Relaxed structures: Ta2NbO6

In Ta2NbO6, one Nb atom in 4 was replaced by Sc or Fe. All runs used one cell of 36 atoms, in which the atoms and the lattice relaxed.

Ta2NbO6 (P42/mnm), relaxed in PBEsol:
{"group": "P4_2/mnm", "cell": {"a": 4.936, "c": 8.648}, "sites": [["Nb", "2a", 0, 0, 0], ["O", "4f", 0.1979, 0.8021, 0.5], ["O", "8j", 0.2161, 0.7839, 0.1681], ["Ta", "4e", 0, 0, 0.321]]}

Sc substituting for Nb in Ta2NbO6 (P42/mnm), 1 in 4, relaxed in r2SCAN:
{"group": "Immm", "cell": {"a": 6.911, "b": 6.947, "c": 17.799}, "sites": [["Nb", "2c", 0, 0, 0.5], ["Nb", "4j", 0, 0.5, 0.2564], ["O", "4g", 0, 0.313, 0], ["O", "4h", 0, 0.3066, 0.5], ["O", "8l", 0, 0.2802, 0.3334], ["O", "8l", 0, 0.2893, 0.1642], ["O", "8m", 0.1952, 0, 0.2522], ["O", "8m", 0.2011, 0, 0.0894], ["O", "8m", 0.2165, 0, 0.4169], ["Sc", "2a", 0, 0, 0], ["Ta", "4i", 0, 0, 0.1709], ["Ta", "4i", 0, 0, 0.3453], ["Ta", "4j", 0, 0.5, 0.0874], ["Ta", "4j", 0, 0.5, 0.4093]]}

Sc substituting for Nb in Ta2NbO6 (P42/mnm), 1 in 4, relaxed in PBEsol:
{"group": "Immm", "cell": {"a": 6.897, "b": 6.929, "c": 17.701}, "sites": [["Nb", "2c", 0, 0, 0.5], ["Nb", "4j", 0, 0.5, 0.2535], ["O", "4g", 0, 0.311, 0], ["O", "4h", 0, 0.3062, 0.5], ["O", "8l", 0, 0.2827, 0.3321], ["O", "8l", 0, 0.2882, 0.164], ["O", "8m", 0.199, 0, 0.2527], ["O", "8m", 0.2033, 0, 0.0898], ["O", "8m", 0.2151, 0, 0.4177], ["Sc", "2a", 0, 0, 0], ["Ta", "4i", 0, 0, 0.1715], ["Ta", "4i", 0, 0, 0.3443], ["Ta", "4j", 0, 0.5, 0.0874], ["Ta", "4j", 0, 0.5, 0.4099]]}

Fe substituting for Nb in Ta2NbO6 (P42/mnm), 1 in 4, spin-polarized, relaxed in r2SCAN:
{"group": "Immm", "cell": {"a": 6.922, "b": 6.972, "c": 17.603}, "sites": [["Fe", "2a", 0, 0, 0], ["Nb", "2c", 0, 0, 0.5], ["Nb", "4j", 0, 0.5, 0.2556], ["O", "4g", 0, 0.3137, 0], ["O", "4h", 0, 0.3015, 0.5], ["O", "8l", 0, 0.2802, 0.3342], ["O", "8l", 0, 0.2885, 0.1646], ["O", "8m", 0.1935, 0, 0.2496], ["O", "8m", 0.2102, 0, 0.0883], ["O", "8m", 0.2152, 0, 0.4148], ["Ta", "4i", 0, 0, 0.1618], ["Ta", "4i", 0, 0, 0.3408], ["Ta", "4j", 0, 0.5, 0.0864], ["Ta", "4j", 0, 0.5, 0.4104]]}

Fe substituting for Nb in Ta2NbO6 (P42/mnm), 1 in 4, spin-polarized, relaxed in PBEsol (doubtful):
{"group": "Immm", "cell": {"a": 6.922, "b": 6.966, "c": 17.387}, "sites": [["Fe", "2a", 0, 0, 0], ["Nb", "2c", 0, 0, 0.5], ["Nb", "4j", 0, 0.5, 0.2526], ["O", "4g", 0, 0.3121, 0], ["O", "4h", 0, 0.299, 0.5], ["O", "8l", 0, 0.2832, 0.3344], ["O", "8l", 0, 0.2862, 0.1673], ["O", "8m", 0.1977, 0, 0.2488], ["O", "8m", 0.213, 0, 0.0859], ["O", "8m", 0.2143, 0, 0.4145], ["Ta", "4i", 0, 0, 0.1579], ["Ta", "4i", 0, 0, 0.3385], ["Ta", "4j", 0, 0.5, 0.0865], ["Ta", "4j", 0, 0.5, 0.4117]]}
